Relaxed crystal structures

IrI2F2 (Cmmm), relaxed in rev-vdW-DF2:
{"group": "Cmmm", "cell": {"a": 7.046, "b": 7.416, "c": 3.897}, "sites": [["Ir", "2a", 0, 0, 0], ["I", "4j", 0, 0.2409, 0.5], ["F", "4g", 0.2838, 0, 0]]}

SrIF (P4/nmm), relaxed in rev-vdW-DF2:
{"group": "P4/nmm", "origin": 2, "cell": {"a": 4.247, "c": 8.821}, "sites": [["Sr", "2c", 0.25, 0.25, 0.1521], ["F", "2a", 0.75, 0.25, 0], ["I", "2c", 0.25, 0.25, 0.6658]]}

YIF (P4/nmm), relaxed in rev-vdW-DF2:
{"group": "P4/nmm", "origin": 2, "cell": {"a": 3.831, "c": 9.311}, "sites": [["Y", "2c", 0.25, 0.25, 0.1628], ["F", "2a", 0.75, 0.25, 0], ["I", "2c", 0.25, 0.25, 0.6678]]}

SrI2F (P4/nmm), relaxed in rev-vdW-DF2:
{"group": "P4/nmm", "origin": 2, "cell": {"a": 4.402, "c": 13.069}, "sites": [["Sr", "2c", 0.25, 0.25, 0.0961], ["F", "2a", 0.75, 0.25, 0], ["I", "2c", 0.25, 0.25, 0.7846], ["I", "2b", 0.75, 0.25, 0.5]]}

BaI2F (P4/nmm), relaxed in rev-vdW-DF2:
{"group": "P4/nmm", "origin": 2, "cell": {"a": 4.531, "c": 13.364}, "sites": [["Ba", "2c", 0.25, 0.25, 0.1053], ["F", "2a", 0.75, 0.25, 0], ["I", "2c", 0.25, 0.25, 0.7768], ["I", "2b", 0.75, 0.25, 0.5]]}

IrI4F2 (I4/mmm), relaxed in rev-vdW-DF2:
{"group": "I4/mmm", "cell": {"a": 7.748, "c": 6.448}, "sites": [["Ir", "2a", 0, 0, 0], ["I", "8h", 0.2424, 0.2424, 0], ["F", "4e", 0, 0, 0.3059]]}

WI4F2 (I4/mmm), no spin, relaxed in rev-vdW-DF2:
{"group": "I4/mmm", "cell": {"a": 7.613, "c": 8.034}, "sites": [["W", "2a", 0, 0, 0], ["I", "8h", 0.2502, 0.2502, 0], ["F", "4e", 0, 0, 0.2344]]}

IrI4F2 (C2/m), no spin, relaxed in rev-vdW-DF2:
{"group": "C2/m", "cell": {"a": 5.189, "b": 13.99, "c": 5.25, "beta": 102.51}, "sites": [["Ir", "2a", 0, 0, 0], ["I", "8j", 0.2283, 0.1345, 0.7664], ["F", "4i", 0.3007, 0, 0.2972]]}

WI4F2 (C2/m), no spin, relaxed in rev-vdW-DF2:
{"group": "C2/m", "cell": {"a": 5.646, "b": 13.194, "c": 5.619, "beta": 86.81}, "sites": [["W", "2a", 0, 0, 0], ["I", "8j", 0.248, 0.145, 0.7569], ["F", "4i", 0.2271, 0, 0.232]]}

MoI4F2 (I4/mmm), relaxed in rev-vdW-DF2:
{"group": "I4/mmm", "cell": {"a": 7.528, "c": 7.889}, "sites": [["Mo", "2a", 0, 0, 0], ["I", "8h", 0.2536, 0.2536, 0], ["F", "4e", 0, 0, 0.2387]]}

IrI3F2 (P2/m), no spin, relaxed in rev-vdW-DF2:
{"group": "P2/m", "cell": {"a": 4.889, "b": 3.951, "c": 7.866, "beta": 96.11}, "sites": [["Ir", "1a", 0, 0, 0], ["I", "2n", 0.2696, 0.5, 0.1694], ["I", "1f", 0, 0.5, 0.5], ["F", "2m", 0.2697, 0, 0.8253]]}

IrI3F2 (C2/m), relaxed in rev-vdW-DF2:
{"group": "C2/m", "cell": {"a": 10.757, "b": 6.646, "c": 8.686, "beta": 107.59}, "sites": [["Ir", "4i", 0.1678, 0, 0.1739], ["I", "4i", 0.0853, 0, 0.8499], ["I", "4i", 0.4147, 0, 0.1838], ["I", "4i", 0.2368, 0, 0.491], ["F", "8j", 0.1674, 0.2977, 0.1739]]}

TeI4F2 (I4/mmm), relaxed in rev-vdW-DF2:
{"group": "I4/mmm", "cell": {"a": 8.527, "c": 6.567}, "sites": [["Te", "2a", 0, 0, 0], ["I", "8h", 0.2521, 0.2521, 0], ["F", "4e", 0, 0, 0.3075]]}
